Relaxed surfaces of GdCsOs4Si2As2 (P4/mmm)

Miller indices refer to the conventional cell with roughly a = 4.2 Å, c = 12.0 Å. A slab's termination, or an adsorbate's site, needn't be the most stable one. Unless it was free, the lattice is the bulk crystal's, which may come from another functional.

A (001) slab (8 As, 4 Cs, 4 Gd, 16 Os and 8 Si atoms), relaxed in r2SCAN:
40
Lattice="8.3144 0 0 0 8.3144 0 0 0 28.4342" pbc="T T F"
Cs 2.079 2.079 8.517
Cs 6.236 6.236 8.517
As 0 0 10.537
As 4.157 0 10.537
As 0 4.157 10.537
As 4.157 4.157 10.537
Os 6.236 0.013 11.812
Os 4.17 2.079 11.812
Os 8.301 2.079 11.812
Os 6.236 4.144 11.812
Os 2.079 4.17 11.812
Os 0.013 6.236 11.812
Os 4.144 6.236 11.812
Os 2.079 8.301 11.812
Si 2.079 2.079 12.948
Si 6.236 6.236 12.948
Si 6.236 2.079 12.985
Si 2.079 6.236 12.985
Gd 0 0 14.217
Gd 4.157 0 14.217
Gd 0 4.157 14.217
Gd 4.157 4.157 14.217
Si 2.079 2.079 15.449
Si 6.236 6.236 15.449
Si 6.236 2.079 15.486
Si 2.079 6.236 15.486
Os 2.079 0.013 16.622
Os 0.013 2.079 16.622
Os 4.144 2.079 16.622
Os 2.079 4.144 16.622
Os 6.236 4.17 16.622
Os 4.17 6.236 16.622
Os 8.301 6.236 16.622
Os 6.236 8.301 16.622
As 0 0 17.897
As 4.157 0 17.897
As 0 4.157 17.897
As 4.157 4.157 17.897
Cs 6.236 2.079 19.917
Cs 2.079 6.236 19.917

A (112) slab (16 As, 8 Cs, 8 Gd, 32 Os and 16 Si atoms, net moment 0.9 μB), relaxed in r2SCAN:
80
Lattice="11.7583 0 0 -5.8791 13.4115 0 0 0 26.3677" pbc="T T F"
As -0.002 2.882 8.111
As 5.882 2.884 8.113
Cs 2.94 5.438 8.425
Cs 8.819 5.44 8.424
Si 0 10.936 8.888
Si 5.879 10.936 8.888
Os 1.67 1.506 9.134
Os 4.21 1.507 9.134
Os 7.553 1.508 9.135
Os 10.085 1.508 9.134
Gd -2.939 12.162 9.353
Gd 2.94 12.157 9.354
Os -1.651 9.407 9.516
Os 1.651 9.406 9.516
Os 4.228 9.406 9.516
Os 7.53 9.407 9.516
Si 0.001 13.282 9.778
Si 5.878 13.282 9.778
As -0.001 7.619 10.059
As 5.88 7.619 10.059
As 2.94 2.102 11.121
As 8.819 2.102 11.126
Si -2.94 9.783 11.443
Si 2.939 9.782 11.443
Os 1.435 0.232 11.657
Os 4.445 0.231 11.657
Os 7.314 0.232 11.657
Os 10.323 0.231 11.657
Cs 0 4.216 11.68
Cs 5.879 4.217 11.679
Gd -0.001 10.853 11.928
Gd 5.88 10.853 11.928
Os -1.457 8.036 12.006
Os 1.457 8.036 12.006
Os 4.422 8.036 12.006
Os 7.336 8.036 12.006
Si -2.94 12.016 12.526
Si 2.939 12.016 12.526
As 2.94 6.262 12.786
As 8.819 6.262 12.786
As 0 0.706 13.582
As 5.879 0.706 13.582
Si 0 8.363 13.842
Si 5.879 8.364 13.842
Gd -2.939 9.527 14.44
Gd 2.939 9.527 14.44
Os -4.397 12.344 14.362
Os -1.483 12.344 14.362
Os 1.482 12.344 14.362
Os 4.396 12.344 14.362
Cs 2.939 2.752 14.687
Cs 8.819 2.752 14.689
Os -1.505 6.737 14.711
Os 1.505 6.737 14.711
Os 4.375 6.737 14.711
Os 7.384 6.737 14.71
Si 0 10.597 14.925
Si 5.879 10.598 14.925
As 0 4.867 15.246
As 5.879 4.866 15.241
As -2.939 12.761 16.309
As 2.939 12.761 16.309
Si -2.941 7.098 16.589
Si 2.941 7.098 16.589
Os -4.59 10.974 16.851
Os -1.288 10.973 16.851
Os 1.289 10.973 16.851
Os 4.591 10.974 16.851
Gd -0.001 8.218 17.015
Gd 5.879 8.223 17.014
Os -1.27 5.462 17.233
Os 1.27 5.463 17.233
Os 4.613 5.461 17.233
Os 7.145 5.46 17.233
Si -2.94 9.444 17.479
Si 2.94 9.444 17.479
Cs 0 1.53 17.943
Cs 5.879 1.529 17.944
As 2.942 4.086 18.256
As 8.816 4.084 18.255

A (113) slab (20 As, 10 Cs, 10 Gd, 40 Os and 20 Si atoms, net moment 1.7 μB), relaxed in r2SCAN:
100
Lattice="11.7583 0 0 -2.9396 14.9356 0 0 0 28.2423" pbc="T T F"
Cs 2.94 2.403 7.411
Si -0.005 6.921 8.881
Si 5.885 6.916 8.883
As 5.876 12.311 9.024
As 0.004 12.36 9.038
Os 1.655 5.313 9.233
Os 4.222 5.31 9.232
Os 7.534 5.301 9.227
Os 10.106 5.304 9.228
As -0.009 3.454 9.454
As 5.888 3.453 9.454
Gd 2.937 8.044 9.542
Gd 8.822 8.039 9.547
Os -1.662 10.8 9.785
Os 1.667 10.801 9.788
Os 4.199 10.781 9.785
Os 7.555 10.779 9.782
Si 0.001 9.076 10.141
Si 5.878 9.064 10.142
Cs 3.034 14.635 10.102
Cs 8.724 14.634 10.101
Si 2.94 5.328 11.21
Si 8.819 5.337 11.195
Os 1.453 3.519 11.436
Os 4.427 3.519 11.436
Os 7.335 3.523 11.445
Os 10.302 3.523 11.445
As 2.94 1.614 11.799
As 8.819 1.621 11.815
As 8.822 11.025 11.839
Gd -0.009 6.279 11.882
Gd 5.888 6.281 11.883
As 2.937 11.021 11.85
Os -1.435 9.089 12.052
Os 1.436 9.086 12.054
Os 4.443 9.086 12.053
Os 7.315 9.089 12.052
Si 2.94 7.337 12.639
Si 8.819 7.339 12.631
Cs 5.878 12.933 12.811
Cs 0.002 12.951 12.794
Si 0.002 3.52 13.323
Si 5.877 3.521 13.323
Os 1.474 1.703 13.75
Os 4.405 1.705 13.751
Os 7.351 1.708 13.76
Os 10.286 1.707 13.76
As 0 9.218 14.033
As 5.879 9.22 14.035
Gd 2.94 4.522 14.121
Gd 8.819 4.522 14.121
As 2.94 14.761 14.209
As 8.819 14.759 14.208
Os 1.474 7.339 14.492
Os 4.405 7.34 14.492
Os 7.351 7.337 14.483
Os 10.286 7.335 14.482
Si 0.002 5.522 14.919
Si 5.877 5.524 14.919
Cs 2.938 11.028 15.449
Cs 8.82 11.046 15.431
Si 2.939 1.706 15.604
Si 8.819 1.704 15.611
Os -1.504 14.893 16.189
Os 1.503 14.893 16.189
Os 4.375 14.89 16.19
Os 7.383 14.89 16.19
Gd -0.009 2.762 16.359
Gd 5.888 2.764 16.36
As 2.939 7.429 16.443
As 8.819 7.422 16.427
As 0.002 12.958 16.392
As 5.876 12.954 16.403
Os 1.452 5.524 16.807
Os 4.426 5.524 16.807
Os 7.335 5.521 16.798
Os 10.302 5.52 16.798
Si 2.939 3.715 17.032
Si 8.819 3.707 17.047
Cs -0.095 9.344 18.141
Cs 5.974 9.345 18.141
Si 2.938 14.903 18.102
Si 8.82 14.915 18.101
Os -1.259 13.198 18.457
Os 1.272 13.178 18.454
Os 4.601 13.179 18.457
Os 7.143 13.2 18.46
Gd 2.942 0.999 18.7
Gd 8.815 1.004 18.695
As -0.009 5.59 18.788
As 5.888 5.59 18.788
Os 1.657 3.733 19.01
Os 4.224 3.731 19.009
Os 7.531 3.739 19.015
Os 10.103 3.742 19.016
As 2.935 11.619 19.204
As 8.822 11.668 19.218
Si -0.006 2.128 19.359
Si 5.884 2.122 19.361
Cs 2.939 6.64 20.831

A (113) slab (20 As, 10 Cs, 10 Gd, 40 Os and 20 Si atoms, net moment 1.8 μB), relaxed in r2SCAN with the first 32 atoms held:
100
Lattice="11.7583 0 0 -2.9396 14.9356 0 0 0 27.7946" pbc="T T F"
As 0 3.291 11.951
As 5.879 3.291 11.951
Os -1.47 10.802 11.983
Os 1.47 10.802 11.983
Os 4.409 10.802 11.983
Os 7.349 10.802 11.983
Si 0 9.002 12.487
Si 5.879 9.002 12.487
Cs 2.94 14.593 12.935
Cs 8.819 14.593 12.935
Si 2.94 5.248 13.383
Si 8.819 5.248 13.383
Os 1.47 3.448 13.887
Os 4.409 3.448 13.887
Os 7.349 3.448 13.887
Os 10.289 3.448 13.887
As 2.94 10.96 13.919
As 8.819 10.96 13.919
Gd 0 6.257 14.121
Gd 5.879 6.257 14.121
As 2.94 1.555 14.323
As 8.819 1.555 14.323
Os -1.47 9.067 14.355
Os 1.47 9.067 14.355
Os 4.409 9.067 14.355
Os 7.349 9.067 14.355
Si 2.94 7.267 14.86
Si 8.819 7.267 14.86
Cs 0 12.857 15.307
Cs 5.879 12.857 15.307
Si 0 3.512 15.755
Si 5.879 3.512 15.755
Cs -0.001 3.569 7.937
Cs 5.879 3.567 7.937
Si 2.941 8.577 8.826
Si 8.818 8.577 8.825
As 2.943 14.118 9.057
As 8.816 14.117 9.057
Os -1.297 6.949 9.205
Os 1.297 6.949 9.205
Os 4.583 6.947 9.204
Os 7.175 6.947 9.204
As 2.939 5.09 9.488
As 8.819 5.091 9.489
Gd 0.001 9.726 9.457
Gd 5.879 9.721 9.457
Os -1.269 12.51 9.705
Os 1.27 12.511 9.705
Os 4.614 12.513 9.706
Os 7.144 12.512 9.705
Si 2.941 10.782 10.084
Si 8.817 10.782 10.083
Cs 2.939 1.332 10.453
Cs 8.818 1.332 10.454
Si 0 6.973 11.156
Si 5.879 6.972 11.156
Os 1.49 5.18 11.484
Os 4.389 5.18 11.484
Os 7.37 5.18 11.484
Os 10.268 5.18 11.484
Gd 2.939 7.955 11.818
Gd 8.819 7.956 11.818
As 5.879 12.75 11.76
As 0 12.75 11.755
Os 1.506 1.756 16.31
Os 4.373 1.756 16.31
Os 7.385 1.756 16.309
Os 10.252 1.756 16.31
As 0 9.22 16.301
As 5.879 9.22 16.3
Gd 2.939 4.59 16.457
Gd 8.819 4.591 16.457
As 2.94 14.751 16.51
As 8.818 14.751 16.516
Os 1.486 7.339 16.751
Os 4.393 7.34 16.751
Os 7.365 7.339 16.751
Os 10.272 7.339 16.751
Si 0 5.543 17.083
Si 5.879 5.544 17.083
Si 2.941 1.818 18.223
Si 8.817 1.818 18.222
Cs 2.939 11.129 18.468
Cs 8.819 11.13 18.472
Os 1.272 0.095 18.565
Os 4.61 0.093 18.563
Os 7.148 0.093 18.563
Os 10.485 0.095 18.564
As 2.939 7.443 18.734
As 8.819 7.443 18.735
Gd -0.001 2.873 18.816
Gd 5.879 2.877 18.816
Os 1.292 5.611 19.041
Os 4.587 5.612 19.041
Os 7.171 5.612 19.041
Os 10.466 5.611 19.041
As 0.002 13.474 19.275
As 5.876 13.472 19.273
Si 2.94 4.007 19.442
Si 8.818 4.007 19.441

A (212) slab (12 As, 6 Cs, 6 Gd, 24 Os and 12 Si atoms, net moment 5.4 μB), relaxed in r2SCAN with the first 22 atoms held:
60
Lattice="9.2957 0 0 1.8591 12.6146 0 0 0 26.8601" pbc="T T F"
Os 5.577 1.477 11.564
Gd 9.296 11.519 11.743
Os 1.859 8.946 11.922
Si 6.507 10.049 12.263
As 3.718 7.458 12.436
Os 2.789 1.203 12.452
Cs 0.93 4.937 12.631
As 7.437 2.417 12.827
Os 8.366 8.672 12.811
Si 6.507 12.44 13
Os 9.296 0.929 13.34
Gd 3.718 10.971 13.52
Os 5.577 8.398 13.699
Si 10.225 9.501 14.039
Os 6.507 0.655 14.229
As 7.437 6.91 14.213
Cs 4.648 4.389 14.408
As 1.859 1.869 14.603
Os 2.789 8.124 14.587
Si 10.225 11.892 14.777
Os 3.718 0.381 15.117
Gd 7.437 10.423 15.296
Gd 2.027 12.582 8.454
Cs 2.569 6.15 8.592
Os 3.411 10.01 8.566
As 5.538 8.805 8.746
Si 8.491 11.115 8.862
As 9.409 3.215 9.057
Os 4.332 2.095 9.153
Os 10.346 9.825 9.317
Si 6.402 0.886 9.416
Os 1.97 1.961 9.748
Gd 5.541 11.991 9.931
Os 7.407 9.494 10.097
Cs 6.562 5.484 10.487
Os 8.312 1.727 10.575
As 9.29 8.006 10.628
Si 2.801 10.67 10.692
Os 4.651 9.223 10.978
As 3.743 3.071 11.238
Si 0.921 0.421 11.265
Os 9.28 7.87 15.511
As 1.835 6.23 15.799
Si 4.666 8.921 15.82
Os 0.936 0.114 16.042
As 5.593 1.367 16.406
Os 6.527 7.57 16.42
Si 4.645 11.245 16.375
Cs 8.304 3.904 16.598
Os 9.319 12.469 16.945
Gd 1.885 9.922 17.119
Os 3.559 7.292 17.177
Si 8.384 8.468 17.623
Os 6.363 12.217 17.69
As 5.433 6.08 17.894
Os 1.205 7.266 17.882
Si 8.152 10.843 18.147
As 9.324 0.653 18.236
Os 4.009 12.054 18.424
Cs 3.053 3.177 18.55

A (214) slab (16 As, 8 Cs, 8 Gd, 32 Os and 16 Si atoms, net moment 0.3 μB), relaxed in r2SCAN with the first 30 atoms held:
80
Lattice="9.2957 0 0 3.7183 14.1636 0 0 0 28.719" pbc="T T F"
Os 10.225 4.307 12.146
As 7.437 11.435 12.174
Os 9.296 9.866 12.299
Cs 10.225 13.924 12.618
Os 7.437 3.819 12.937
As 9.296 2.25 13.061
Os 6.507 9.378 13.09
Si 8.366 7.907 13.274
Gd 5.577 6.354 13.409
Si 2.789 4.802 13.543
Os 4.648 3.331 13.728
As 11.155 10.459 13.757
Os 3.718 8.89 13.881
Cs 4.648 12.948 14.2
Os 1.859 2.843 14.519
As 3.718 1.274 14.643
Os 10.225 8.402 14.672
Si 2.789 6.931 14.857
Gd 9.296 5.378 14.991
Si 6.507 3.826 15.125
Os 8.366 2.355 15.31
As 5.577 9.483 15.339
Os 7.437 7.914 15.463
Cs 8.366 11.972 15.782
Os 5.577 1.867 16.101
As 7.437 0.298 16.226
Os 4.648 7.426 16.254
Si 6.507 5.955 16.439
Gd 3.718 4.402 16.573
Si 0.93 2.849 16.708
As 7.405 5.547 8.259
Os 5.233 6.645 8.39
Si 6.462 11.013 8.537
Os 4.251 11.964 8.5
Gd 3.786 9.222 8.752
As 9.384 13.164 8.825
Cs 8.127 1.822 8.871
Si 10.347 7.651 8.981
Os 2.89 6.265 9.091
Os 11.236 11.798 9.233
Os 9.262 5.78 9.738
As 1.833 4.175 9.852
Os 8.341 11.3 9.865
Si 10.188 9.822 10.08
Gd 7.376 8.27 10.213
Os 6.498 5.321 10.516
Si 4.631 6.777 10.606
Cs 2.859 0.754 10.667
Os 5.571 10.869 10.694
As 3.676 12.484 10.811
Os 3.699 4.764 11.369
As 5.589 3.241 11.468
Os 2.746 10.326 11.515
Si 4.641 8.923 11.737
Gd 11.139 7.283 11.923
Si 8.366 5.771 11.957
Os 2.825 1.42 16.894
As 9.282 8.496 16.938
Os 1.883 6.978 17.039
Cs 12.024 11.015 17.463
As 5.604 13.423 17.567
Os 9.297 0.876 17.712
Si 10.227 4.987 17.817
Os 8.361 6.428 17.898
Gd 7.476 3.453 18.195
Si 4.686 1.882 18.334
Os 6.531 0.399 18.538
As 3.743 7.543 18.548
Os 5.609 5.939 18.668
Cs 6.535 9.991 19.112
Os 7.354 14.053 19.154
Os 2.677 5.45 19.342
Si 4.532 4.073 19.47
As 9.207 12.669 19.549
Gd 1.796 2.485 19.669
Si 8.407 0.71 19.867
Os 5.043 13.908 19.888
Os 9.605 5.055 20.033
As 7.469 6.242 20.159
Cs 10.378 8.465 20.936

A (101) slab (12 As, 6 Cs, 6 Gd, 24 Os and 12 Si atoms, net moment 0.1 μB), relaxed in r2SCAN with the first 24 atoms held:
60
Lattice="8.3144 0 0 0 12.7509 0 0 0 28.1878" pbc="T T F"
Os 0 0.241 12.138
Os 4.157 0.241 12.138
As 0 6.565 12.12
As 4.157 6.565 12.12
Os 2.079 7.766 12.534
Os 6.236 7.766 12.534
Cs 2.079 3.665 13.318
Cs 6.236 3.665 13.318
Gd 0 10.04 13.318
Gd 4.157 10.04 13.318
Os 2.079 12.314 14.103
Os 6.236 12.314 14.103
As 0 0.764 14.517
As 4.157 0.764 14.517
Os 0 7.088 14.499
Os 4.157 7.088 14.499
Si 2.079 8.18 14.876
Si 6.236 8.18 14.876
Si 2.079 10.545 15.691
Si 6.236 10.545 15.691
As 0 5.21 16.05
As 4.157 5.21 16.05
Os 0 11.637 16.068
Os 4.157 11.637 16.068
As 4.157 8.903 7.83
As 0 7.996 8.131
Os 2.032 9.081 8.766
Os 6.283 9.081 8.766
Cs 2.096 5.17 9.232
Cs 6.218 5.17 9.232
Gd 0 11.398 9.44
Gd 4.157 11.41 9.491
As 4.157 1.667 9.718
Os 2.052 0.904 10.353
Os 6.263 0.904 10.353
As 0 2.118 10.518
Os 4.157 8.49 10.521
Os 0 8.449 10.563
Si 2.07 9.55 11.03
Si 6.244 9.55 11.03
Si 2.073 11.856 11.82
Si 6.241 11.856 11.82
Os 2.078 6.422 16.456
Os 6.236 6.422 16.456
Gd 0 8.695 17.349
Gd 4.157 8.695 17.348
Cs 2.078 2.406 17.637
Cs 6.236 2.406 17.637
Os 2.079 11.01 18.009
Os 6.235 11.01 18.009
Os 0 5.873 18.342
Os 4.157 5.876 18.343
As 0 12.24 18.449
As 4.157 12.248 18.446
Si 2.079 6.875 18.805
Si 6.236 6.875 18.805
Si 2.08 9.214 19.59
Si 6.235 9.214 19.59
Os 0 10.292 19.828
Os 4.157 10.293 19.824

A (212) slab (12 As, 6 Cs, 6 Gd, 24 Os and 12 Si atoms, net moment 1.4 μB), relaxed in r2SCAN with the first 22 atoms held:
60
Lattice="9.2957 0 0 1.8591 12.6146 0 0 0 26.6989" pbc="T T F"
Si 10.225 11.892 11.403
Os 3.718 0.381 11.743
Gd 7.437 10.423 11.922
Os 9.296 7.85 12.101
Si 4.648 8.953 12.442
Os 0.93 0.107 12.631
As 1.859 6.362 12.615
Cs 8.366 3.841 12.811
As 5.577 1.32 13.006
Os 6.507 7.576 12.99
Si 4.648 11.344 13.179
Os 9.296 12.447 13.52
Gd 1.859 9.875 13.699
Os 3.718 7.302 13.878
Si 8.366 8.405 14.218
As 5.577 5.814 14.392
Os 6.507 12.173 14.408
Cs 2.789 3.293 14.587
As 9.296 0.772 14.782
Os 10.225 7.028 14.766
Si 8.366 10.796 14.956
Os 3.718 11.899 15.296
Os 5.08 1.546 8.644
Gd 9.348 11.508 8.587
Cs 0.742 5.014 8.675
Os 1.574 8.907 8.744
As 3.666 7.648 8.938
As 7.524 1.989 8.972
Si 6.599 9.921 9.003
Os 2.681 1.047 9.305
Os 8.502 8.711 9.488
Si 6.414 12.206 9.671
Os 0.164 0.903 9.903
Gd 3.608 10.871 10.053
Os 5.533 8.356 10.294
Os 6.463 0.62 10.76
Cs 4.669 4.427 10.796
As 7.441 6.899 10.813
Si 10.236 9.558 10.858
Os 2.791 8.116 11.162
As 1.874 1.963 11.379
Gd 5.546 9.325 15.427
Os 7.436 6.737 15.666
As 9.285 5.107 15.959
Si 2.799 7.856 16.019
Os 10.251 11.617 16.23
As 3.753 0.276 16.571
Os 4.659 6.464 16.588
Si 2.812 10.226 16.691
Cs 6.441 2.8 16.765
Os 7.467 11.317 17.107
Gd 9.266 8.768 17.169
Os 1.711 6.183 17.344
Si 6.545 7.303 17.777
Os 4.7 11.049 17.781
Os 8.664 6.12 18.048
As 3.577 4.965 18.064
As 9.309 12.052 18.341
Si 6.379 9.651 18.357
Cs 1.181 2.049 18.629

A (302) slab (16 As, 8 Cs, 8 Gd, 32 Os and 16 Si atoms, net moment 3 μB), relaxed in r2SCAN with the first 34 atoms held:
80
Lattice="4.1572 0 0 0 37.106 0 0 0 29.2219" pbc="T T F"
Cs 2.079 19.95 12.39
As 0 10.028 12.538
Os 2.079 28.634 12.526
Si 2.079 0.178 12.67
Os 0 36.159 12.929
Gd 0 26.29 13.065
Os 0 16.421 13.201
Si 2.079 15.295 13.46
As 0 5.445 13.592
Os 2.079 23.945 13.604
Cs 2.079 32.629 13.74
Os 2.079 4.208 13.877
As 0 22.707 13.889
Si 2.079 12.857 14.021
Os 0 11.732 14.279
Gd 0 1.863 14.416
Os 0 29.1 14.552
Si 2.079 27.975 14.811
As 0 18.125 14.942
Os 2.079 36.625 14.955
Cs 2.079 8.203 15.091
Os 2.079 16.887 15.227
As 0 35.387 15.239
Si 2.079 25.537 15.371
Os 0 24.411 15.63
Gd 0 14.542 15.766
Os 0 4.673 15.902
Si 2.079 3.548 16.161
Os 2.079 12.198 16.305
As 0 30.804 16.293
Cs 2.079 20.882 16.441
As 0 10.96 16.59
Os 2.079 29.566 16.578
Si 2.079 1.11 16.722
As 0 28.585 8.017
Os 2.079 27.617 8.617
Gd 0 25.352 8.992
As 0 4.141 9.37
Cs 2.079 31.518 9.468
As 0 22.023 9.551
Os 2.079 23.157 9.641
Os 2.079 3.175 9.965
Gd 0 0.906 10.356
Os 0 28.157 10.477
As 0 16.852 10.742
Cs 2.079 7.075 10.843
Si 2.079 27.019 10.852
As 0 34.621 10.92
Os 2.079 35.742 10.967
Os 2.079 15.852 11.246
Si 2.079 24.669 11.39
Os 0 23.488 11.556
Gd 0 13.59 11.742
Os 0 3.713 11.832
Si 2.079 2.572 12.199
As 0 29.887 12.225
Os 2.079 11.207 12.393
Os 0 37.08 16.982
Os 0 17.234 17.144
Gd 0 27.218 17.204
As 0 6.486 17.542
Si 2.079 16.192 17.51
Os 2.079 24.85 17.635
Os 2.079 5.197 17.882
As 0 23.553 17.92
Si 2.079 13.813 18.067
Cs 2.079 33.467 18.122
Os 0 12.717 18.188
Gd 0 2.821 18.538
Os 0 29.902 18.494
Si 2.079 28.865 18.869
Os 2.079 0.458 18.993
Cs 2.079 9.201 19.334
As 0 36.276 19.293
Si 2.079 26.46 19.398
Os 0 25.343 19.5
Os 0 5.564 19.749
Si 2.079 4.526 20.176
Si 2.079 2.107 20.728
Os 0 0.992 20.837

A (101) slab (12 As, 6 Cs, 6 Gd, 24 Os and 12 Si atoms, net moment 0.1 μB), relaxed in r2SCAN with the first 20 atoms held:
60
Lattice="8.3144 0 0 0 12.7509 0 0 0 27.3545" pbc="T T F"
Si 2.079 11.9 12.12
Si 6.236 11.9 12.12
Os 0 0.241 12.497
Os 4.157 0.241 12.497
As 0 6.565 12.479
As 4.157 6.565 12.479
Os 2.079 7.766 12.893
Os 6.236 7.766 12.893
Cs 2.079 3.665 13.677
Cs 6.236 3.665 13.677
Gd 0 10.04 13.677
Gd 4.157 10.04 13.677
Os 2.079 12.314 14.462
Os 6.236 12.314 14.462
As 0 0.764 14.876
As 4.157 0.764 14.876
Os 0 7.088 14.858
Os 4.157 7.088 14.858
Si 2.079 8.18 15.234
Si 6.236 8.18 15.234
Si 2.078 0.241 8.212
Si 6.236 0.241 8.212
As 4.157 8.568 8.324
As 0 8.036 8.497
Os 0 1.202 8.716
Os 4.157 1.189 8.735
Os 2.006 9.188 9.056
Os 6.309 9.188 9.056
Cs 2.106 5.092 9.433
Cs 6.209 5.092 9.433
Gd 0 11.321 9.784
Gd 4.157 11.312 9.777
Os 2.078 0.911 10.506
Os 6.237 0.911 10.506
Os 0 8.412 10.929
Os 4.157 8.448 10.875
As 0 2.172 10.956
As 4.157 2.176 10.97
Si 2.07 9.528 11.35
Si 6.245 9.528 11.35
Si 2.07 10.552 16.004
Si 6.245 10.552 16.004
As 0 5.157 16.399
As 4.157 5.153 16.385
Os 0 11.668 16.426
Os 4.157 11.632 16.479
Os 2.078 6.418 16.849
Os 6.237 6.418 16.849
Gd 0 8.759 17.57
Gd 4.157 8.769 17.577
Cs 2.106 2.237 17.922
Cs 6.209 2.237 17.922
Os 2.006 10.892 18.299
Os 6.309 10.892 18.299
Os 0 6.127 18.639
Os 4.157 6.14 18.619
As 0 12.044 18.858
As 4.157 11.513 19.031
Si 2.078 7.088 19.143
Si 6.236 7.088 19.143
